Relaxed structures from a DFT study of the reaction Si-H* + SiCl4 → Si-SiCl3* + HCl (ligand exchange on a hydrogen-ended surface) on Si(100)-(2×1), with one H on each dimer atom

They can include metastable forms and reference structures, such as a clean host or a free molecule. Learned potentials proposed many of the starting structures, and made any amorphous part.

A slab (Cl4H24Si57), relaxed in r2SCAN+rVV10 with the first 32 atoms held:
85
Lattice="10.8715 0 0 0 10.8715 0 0 0 27.5" pbc="T T F"
H 0.806 0.806 6.005
H 6.239 0.804 6
H 1.912 1.912 6.005
H 7.35 1.914 6
H 3.524 3.524 6.005
H 8.957 3.522 6
H 4.63 4.63 6.005
H 10.068 4.632 6
H 0.804 6.239 6
H 6.242 6.242 6.005
H 7.348 7.348 6.005
H 1.914 7.35 6
H 3.522 8.957 6
H 8.959 8.959 6.005
H 4.632 10.068 6
H 10.066 10.066 6.005
Si 0 0 6.928
Si 5.436 0 6.928
Si 2.718 2.718 6.928
Si 8.154 2.718 6.928
Si 0 5.436 6.928
Si 5.436 5.436 6.928
Si 2.718 8.154 6.928
Si 8.154 8.154 6.928
Si 4.077 1.359 8.287
Si 9.513 1.359 8.287
Si 1.359 4.077 8.287
Si 6.795 4.077 8.287
Si 4.077 6.795 8.287
Si 9.513 6.795 8.287
Si 1.359 9.513 8.287
Si 6.795 9.513 8.287
Si 8.13 0.024 9.644
Si 5.46 2.694 9.645
Si 10.848 2.741 9.643
Si 8.176 5.412 9.642
Si 2.696 5.458 9.644
Si 0.022 8.131 9.644
Si 5.413 8.178 9.643
Si 2.742 10.849 9.642
Si 1.359 1.359 10.915
Si 4.078 4.076 10.919
Si 6.795 6.794 10.915
Si 9.511 9.514 10.919
Si 6.795 1.359 11.088
Si 9.507 4.072 11.082
Si 1.359 6.795 11.082
Si 4.082 9.518 11.082
Si 0 0.003 12.232
Si 2.718 2.715 12.233
Si 5.438 5.436 12.233
Si 8.151 8.154 12.232
Si 5.438 0.003 12.494
Si 8.151 2.716 12.493
Si 10.867 5.431 12.475
Si 2.722 8.158 12.475
Si 9.591 1.281 13.733
Si 3.999 1.439 13.735
Si 1.428 4 13.716
Si 6.715 4.154 13.735
Si 4.154 6.726 13.716
Si 9.435 6.864 13.715
Si 6.873 9.434 13.733
Si 1.29 9.59 13.715
Si 2.208 0.505 14.946
Si 0.51 2.212 14.947
Si 4.903 3.251 14.941
Si 3.206 4.948 14.927
Si 7.649 5.946 14.946
Si 5.941 7.644 14.947
Si 10.383 8.643 14.927
Si 8.685 10.34 14.934
H 2.574 0.121 16.341
H 0.143 2.595 16.342
H 2.829 5.324 16.323
H 8.033 5.579 16.341
H 5.558 8.01 16.342
H 10.756 8.269 16.324
H 8.352 10.675 16.344
H 5.236 2.918 16.352
Cl 5.607 0.187 17.525
Cl 7.962 2.547 17.532
Si 6.934 1.214 18.659
Cl 8.233 10.786 19.504
Cl 5.929 2.212 20.102

A slab (Cl4H24Si57), relaxed in r2SCAN+rVV10 with the first 32 atoms held:
85
Lattice="10.8715 0 0 0 10.8715 0 0 0 27.5" pbc="T T F"
H 0.806 0.806 6.005
H 6.239 0.804 6
H 1.912 1.912 6.005
H 7.35 1.914 6
H 3.524 3.524 6.005
H 8.957 3.522 6
H 4.63 4.63 6.005
H 10.068 4.632 6
H 0.804 6.239 6
H 6.242 6.242 6.005
H 7.348 7.348 6.005
H 1.914 7.35 6
H 3.522 8.957 6
H 8.959 8.959 6.005
H 4.632 10.068 6
H 10.066 10.066 6.005
Si 0 0 6.928
Si 5.436 0 6.928
Si 2.718 2.718 6.928
Si 8.154 2.718 6.928
Si 0 5.436 6.928
Si 5.436 5.436 6.928
Si 2.718 8.154 6.928
Si 8.154 8.154 6.928
Si 4.077 1.359 8.287
Si 9.513 1.359 8.287
Si 1.359 4.077 8.287
Si 6.795 4.077 8.287
Si 4.077 6.795 8.287
Si 9.513 6.795 8.287
Si 1.359 9.513 8.287
Si 6.795 9.513 8.287
Si 8.13 0.023 9.644
Si 5.459 2.694 9.643
Si 10.848 2.742 9.643
Si 8.177 5.413 9.643
Si 2.694 5.459 9.644
Si 0.023 8.13 9.644
Si 5.413 8.177 9.644
Si 2.743 10.848 9.642
Si 1.362 1.36 10.914
Si 4.076 4.076 10.917
Si 6.796 6.794 10.917
Si 9.512 9.511 10.918
Si 6.794 1.359 11.084
Si 9.513 4.079 11.084
Si 1.357 6.794 11.085
Si 4.077 9.512 11.084
Si 0.004 0 12.226
Si 2.718 2.717 12.234
Si 5.436 5.434 12.23
Si 8.153 8.152 12.236
Si 5.435 0 12.486
Si 8.153 2.72 12.482
Si 10.87 5.437 12.489
Si 2.718 8.153 12.483
Si 9.593 1.284 13.714
Si 4 1.435 13.728
Si 1.435 3.999 13.728
Si 6.717 4.154 13.725
Si 4.153 6.716 13.721
Si 9.435 6.873 13.733
Si 6.868 9.434 13.726
Si 1.283 9.59 13.722
Si 2.209 0.506 14.946
Si 0.505 2.208 14.945
Si 4.929 3.225 14.945
Si 3.226 4.929 14.944
Si 7.641 5.943 14.948
Si 5.936 7.647 14.947
Si 10.367 8.666 14.946
Si 8.664 10.368 14.928
H 2.587 0.125 16.34
H 0.123 2.584 16.339
H 5.308 2.848 16.34
H 2.85 5.309 16.338
H 8.018 5.552 16.339
H 5.536 8.024 16.335
H 10.757 8.297 16.339
H 8.282 10.778 16.308
Cl 8.117 8.09 18.282
Cl 6.263 10.814 18.549
Cl 9.536 0.1 19.062
Si 7.876 9.836 19.279
Cl 7.587 9.445 21.242

A slab (Cl4H24Si57), relaxed in r2SCAN+rVV10 with the first 32 atoms held:
85
Lattice="10.8715 0 0 0 10.8715 0 0 0 27.5" pbc="T T F"
H 0.806 0.806 6.006
H 6.239 0.804 6
H 1.912 1.912 6.006
H 7.35 1.914 6
H 3.524 3.524 6.006
H 8.957 3.522 6
H 4.63 4.63 6.006
H 10.068 4.632 6
H 0.804 6.239 6
H 6.242 6.242 6.006
H 7.348 7.348 6.006
H 1.914 7.35 6
H 3.522 8.957 6
H 8.959 8.959 6.006
H 4.632 10.068 6
H 10.066 10.066 6.006
Si 0 0 6.928
Si 5.436 0 6.928
Si 2.718 2.718 6.928
Si 8.154 2.718 6.928
Si 0 5.436 6.928
Si 5.436 5.436 6.928
Si 2.718 8.154 6.928
Si 8.154 8.154 6.928
Si 4.077 1.359 8.287
Si 9.513 1.359 8.287
Si 1.359 4.077 8.287
Si 6.795 4.077 8.287
Si 4.077 6.795 8.287
Si 9.513 6.795 8.287
Si 1.359 9.513 8.287
Si 6.795 9.513 8.287
Si 8.13 0.024 9.645
Si 5.46 2.694 9.645
Si 10.848 2.74 9.643
Si 8.176 5.412 9.643
Si 2.696 5.458 9.644
Si 0.022 8.132 9.644
Si 5.414 8.178 9.643
Si 2.742 10.849 9.643
Si 1.359 1.359 10.916
Si 4.078 4.076 10.919
Si 6.795 6.795 10.916
Si 9.511 9.514 10.919
Si 6.795 1.359 11.089
Si 9.507 4.071 11.082
Si 1.359 6.795 11.081
Si 4.083 9.519 11.082
Si 0 0.003 12.233
Si 2.718 2.715 12.233
Si 5.439 5.436 12.233
Si 8.151 8.154 12.233
Si 5.439 0.003 12.495
Si 8.151 2.715 12.495
Si 10.866 5.431 12.473
Si 2.723 8.159 12.473
Si 9.591 1.28 13.735
Si 3.999 1.439 13.736
Si 1.427 4 13.714
Si 6.715 4.155 13.736
Si 4.154 6.727 13.714
Si 9.436 6.862 13.714
Si 6.875 9.435 13.735
Si 1.291 9.59 13.714
Si 2.208 0.505 14.946
Si 0.51 2.213 14.946
Si 4.9 3.255 14.939
Si 3.203 4.951 14.925
Si 7.649 5.946 14.946
Si 5.941 7.643 14.946
Si 10.386 8.639 14.925
Si 8.69 10.336 14.937
H 2.572 0.121 16.342
H 0.146 2.597 16.342
H 2.828 5.326 16.321
H 8.033 5.582 16.341
H 5.557 8.007 16.342
H 10.761 8.265 16.321
H 5.226 2.929 16.353
H 8.364 10.662 16.351
Cl 5.61 0.181 17.446
Cl 7.971 2.541 17.452
Si 6.836 1.313 18.595
Cl 8.049 0.096 19.661
Cl 5.713 2.434 19.847

A slab (Cl3H23Si57), relaxed in r2SCAN+rVV10 with the first 32 atoms held:
83
Lattice="10.8715 0 0 0 10.8715 0 0 0 27.5" pbc="T T F"
H 0.806 0.806 6.005
H 6.239 0.804 6
H 1.912 1.912 6.005
H 7.35 1.914 6
H 3.524 3.524 6.005
H 8.957 3.522 6
H 4.63 4.63 6.005
H 10.068 4.632 6
H 0.804 6.239 6
H 6.242 6.242 6.005
H 7.348 7.348 6.005
H 1.914 7.35 6
H 3.522 8.957 6
H 8.959 8.959 6.005
H 4.632 10.068 6
H 10.066 10.066 6.005
Si 0 0 6.928
Si 5.436 0 6.928
Si 2.718 2.718 6.928
Si 8.154 2.718 6.928
Si 0 5.436 6.928
Si 5.436 5.436 6.928
Si 2.718 8.154 6.928
Si 8.154 8.154 6.928
Si 4.077 1.359 8.287
Si 9.513 1.359 8.287
Si 1.359 4.077 8.287
Si 6.795 4.077 8.287
Si 4.077 6.795 8.287
Si 9.513 6.795 8.287
Si 1.359 9.513 8.287
Si 6.795 9.513 8.287
Si 8.13 0.023 9.646
Si 5.461 2.693 9.644
Si 10.849 2.74 9.643
Si 8.178 5.408 9.64
Si 2.694 5.458 9.644
Si 0.022 8.134 9.644
Si 5.413 8.179 9.642
Si 2.74 10.85 9.644
Si 1.358 1.361 10.921
Si 4.077 4.073 10.915
Si 6.794 6.79 10.907
Si 9.512 9.515 10.923
Si 6.795 1.358 11.089
Si 9.51 4.072 11.084
Si 1.358 6.797 11.082
Si 4.082 9.52 11.083
Si 10.866 0.008 12.243
Si 2.726 2.712 12.236
Si 5.435 5.436 12.224
Si 8.155 8.14 12.225
Si 5.436 0.006 12.496
Si 8.148 2.72 12.494
Si 10.869 5.431 12.477
Si 2.721 8.161 12.473
Si 9.591 1.298 13.749
Si 4.007 1.444 13.748
Si 1.435 4 13.712
Si 6.713 4.163 13.725
Si 4.153 6.725 13.707
Si 9.434 6.86 13.722
Si 6.866 9.415 13.713
Si 1.296 9.6 13.718
Si 4.916 3.259 14.948
Si 3.211 4.95 14.926
Si 5.934 7.637 14.946
Si 10.396 8.639 14.925
Si 8.681 10.327 14.911
Si 2.214 0.51 14.957
Si 0.52 2.223 14.958
Si 7.644 5.943 14.953
H 0.163 2.633 16.345
H 2.829 5.335 16.317
H 8.023 5.556 16.343
H 5.528 8.011 16.33
H 10.772 8.278 16.322
H 2.582 0.122 16.351
H 5.282 2.944 16.356
Si 7.961 10.589 17.108
Cl 5.979 0.254 17.172
Cl 8.113 8.792 18.088
Cl 9.021 1.105 18.175

A slab (Cl3H23Si57), relaxed in r2SCAN+rVV10 with the first 32 atoms held:
83
Lattice="10.8715 0 0 0 10.8715 0 0 0 27.5" pbc="T T F"
H 0.806 0.806 6.005
H 6.239 0.804 6
H 1.912 1.912 6.005
H 7.35 1.914 6
H 3.524 3.524 6.005
H 8.957 3.522 6
H 4.63 4.63 6.005
H 10.068 4.632 6
H 0.804 6.239 6
H 6.242 6.242 6.005
H 7.348 7.348 6.005
H 1.914 7.35 6
H 3.522 8.957 6
H 8.959 8.959 6.005
H 4.632 10.068 6
H 10.066 10.066 6.005
Si 0 0 6.928
Si 5.436 0 6.928
Si 2.718 2.718 6.928
Si 8.154 2.718 6.928
Si 0 5.436 6.928
Si 5.436 5.436 6.928
Si 2.718 8.154 6.928
Si 8.154 8.154 6.928
Si 4.077 1.359 8.287
Si 9.513 1.359 8.287
Si 1.359 4.077 8.287
Si 6.795 4.077 8.287
Si 4.077 6.795 8.287
Si 9.513 6.795 8.287
Si 1.359 9.513 8.287
Si 6.795 9.513 8.287
Si 8.13 0.023 9.647
Si 5.462 2.692 9.643
Si 10.847 2.739 9.641
Si 8.177 5.412 9.643
Si 2.694 5.46 9.643
Si 0.019 8.134 9.645
Si 5.414 8.177 9.642
Si 2.743 10.848 9.642
Si 1.36 1.359 10.913
Si 4.08 4.074 10.912
Si 6.794 6.795 10.916
Si 9.51 9.515 10.927
Si 6.795 1.358 11.091
Si 9.507 4.069 11.082
Si 1.356 6.798 11.08
Si 4.085 9.518 11.083
Si 0.005 0.004 12.237
Si 2.721 2.716 12.225
Si 5.439 5.431 12.227
Si 8.147 8.153 12.24
Si 5.436 0.006 12.499
Si 8.148 2.717 12.498
Si 10.865 5.431 12.47
Si 2.723 8.16 12.472
Si 9.603 1.293 13.738
Si 3.994 1.442 13.733
Si 1.432 4.003 13.702
Si 6.711 4.156 13.737
Si 4.152 6.72 13.703
Si 9.426 6.852 13.716
Si 6.859 9.426 13.747
Si 1.3 9.597 13.721
Si 4.903 3.247 14.944
Si 3.206 4.947 14.922
Si 10.397 8.623 14.913
Si 8.702 10.329 14.916
Si 2.21 0.515 14.96
Si 0.518 2.232 14.952
Si 7.64 5.943 14.96
Si 5.922 7.633 14.954
H 0.145 2.664 16.328
H 2.822 5.33 16.313
H 5.491 7.997 16.332
H 10.755 8.256 16.314
H 2.595 0.134 16.35
H 5.238 2.902 16.352
H 8.025 5.564 16.351
Si 8.46 10.672 17.201
Cl 7.203 1.336 17.699
Cl 10.295 0.214 18.023
Cl 7.773 8.965 18.107

A slab (Cl3H23Si57), relaxed in r2SCAN+rVV10 with the first 32 atoms held:
83
Lattice="10.8715 0 0 0 10.8715 0 0 0 27.5" pbc="T T F"
H 0.806 0.806 6.006
H 6.239 0.804 6
H 1.912 1.912 6.006
H 7.35 1.914 6
H 3.524 3.524 6.006
H 8.957 3.522 6
H 4.63 4.63 6.006
H 10.068 4.632 6
H 0.804 6.239 6
H 6.242 6.242 6.006
H 7.348 7.348 6.006
H 1.914 7.35 6
H 3.522 8.957 6
H 8.959 8.959 6.006
H 4.632 10.068 6
H 10.066 10.066 6.006
Si 0 0 6.928
Si 5.436 0 6.928
Si 2.718 2.718 6.928
Si 8.154 2.718 6.928
Si 0 5.436 6.928
Si 5.436 5.436 6.928
Si 2.718 8.154 6.928
Si 8.154 8.154 6.928
Si 4.077 1.359 8.287
Si 9.513 1.359 8.287
Si 1.359 4.077 8.287
Si 6.795 4.077 8.287
Si 4.077 6.795 8.287
Si 9.513 6.795 8.287
Si 1.359 9.513 8.287
Si 6.795 9.513 8.287
Si 8.131 0.023 9.644
Si 5.461 2.693 9.643
Si 10.847 2.742 9.645
Si 8.177 5.413 9.642
Si 2.696 5.458 9.644
Si 0.023 8.131 9.644
Si 5.412 8.178 9.645
Si 2.741 10.849 9.642
Si 1.362 1.36 10.916
Si 4.08 4.074 10.915
Si 6.794 6.792 10.916
Si 9.512 9.513 10.919
Si 6.796 1.358 11.086
Si 9.509 4.08 11.085
Si 1.359 6.796 11.083
Si 4.074 9.516 11.086
Si 0.003 0.001 12.231
Si 2.724 2.715 12.231
Si 5.439 5.43 12.231
Si 8.153 8.151 12.231
Si 5.432 0.005 12.488
Si 8.149 2.722 12.488
Si 10.869 5.439 12.484
Si 2.715 8.156 12.484
Si 9.601 1.297 13.718
Si 4.004 1.441 13.735
Si 1.436 4.001 13.713
Si 6.713 4.15 13.735
Si 4.153 6.718 13.713
Si 9.432 6.873 13.73
Si 6.857 9.425 13.718
Si 1.281 9.594 13.73
Si 2.218 0.506 14.947
Si 0.524 2.213 14.944
Si 3.215 4.939 14.933
Si 7.647 5.937 14.947
Si 5.94 7.63 14.944
Si 8.656 10.37 14.911
Si 4.913 3.24 14.954
Si 10.363 8.663 14.955
H 2.585 0.128 16.343
H 0.18 2.602 16.34
H 2.831 5.323 16.324
H 8.026 5.57 16.344
H 5.551 7.975 16.34
H 5.261 2.89 16.358
H 10.725 8.3 16.355
Si 7.903 0.261 16.991
Cl 8.186 2.288 17.178
Cl 5.881 10.832 17.2
Cl 8.841 10.224 18.565

A slab (Cl3H23Si57), relaxed in r2SCAN+rVV10 with the first 32 atoms held:
83
Lattice="10.8715 0 0 0 10.8715 0 0 0 27.5" pbc="T T F"
H 0.806 0.806 6.005
H 6.239 0.804 6
H 1.912 1.912 6.005
H 7.35 1.914 6
H 3.524 3.524 6.005
H 8.957 3.522 6
H 4.63 4.63 6.005
H 10.068 4.632 6
H 0.804 6.239 6
H 6.242 6.242 6.005
H 7.348 7.348 6.005
H 1.914 7.35 6
H 3.522 8.957 6
H 8.959 8.959 6.005
H 4.632 10.068 6
H 10.066 10.066 6.005
Si 0 0 6.928
Si 5.436 0 6.928
Si 2.718 2.718 6.928
Si 8.154 2.718 6.928
Si 0 5.436 6.928
Si 5.436 5.436 6.928
Si 2.718 8.154 6.928
Si 8.154 8.154 6.928
Si 4.077 1.359 8.287
Si 9.513 1.359 8.287
Si 1.359 4.077 8.287
Si 6.795 4.077 8.287
Si 4.077 6.795 8.287
Si 9.513 6.795 8.287
Si 1.359 9.513 8.287
Si 6.795 9.513 8.287
Si 8.13 0.024 9.647
Si 5.461 2.692 9.643
Si 10.847 2.739 9.641
Si 8.176 5.412 9.643
Si 2.694 5.46 9.643
Si 0.019 8.134 9.645
Si 5.413 8.177 9.642
Si 2.744 10.848 9.642
Si 1.361 1.359 10.912
Si 4.08 4.075 10.912
Si 6.793 6.795 10.917
Si 9.51 9.515 10.927
Si 6.795 1.358 11.091
Si 9.506 4.069 11.081
Si 1.356 6.799 11.081
Si 4.085 9.517 11.083
Si 0.007 0.003 12.236
Si 2.72 2.717 12.225
Si 5.439 5.43 12.228
Si 8.146 8.155 12.241
Si 5.436 0.006 12.499
Si 8.148 2.717 12.498
Si 10.864 5.431 12.469
Si 2.723 8.16 12.474
Si 9.605 1.292 13.735
Si 3.993 1.442 13.732
Si 1.432 4.003 13.702
Si 6.711 4.155 13.739
Si 4.153 6.72 13.704
Si 9.426 6.853 13.715
Si 6.858 9.428 13.75
Si 1.3 9.597 13.722
Si 4.901 3.246 14.944
Si 3.205 4.947 14.923
Si 10.396 8.622 14.914
Si 8.703 10.33 14.916
Si 2.209 0.516 14.961
Si 0.518 2.232 14.952
Si 7.641 5.942 14.96
Si 5.924 7.633 14.956
H 0.141 2.662 16.327
H 2.821 5.33 16.314
H 5.494 7.994 16.335
H 10.752 8.251 16.314
H 2.597 0.136 16.35
H 5.233 2.897 16.352
H 8.027 5.565 16.351
Si 8.485 10.722 17.196
Cl 7.33 1.475 17.66
Cl 10.344 0.171 18.005
Cl 7.697 9.082 18.141
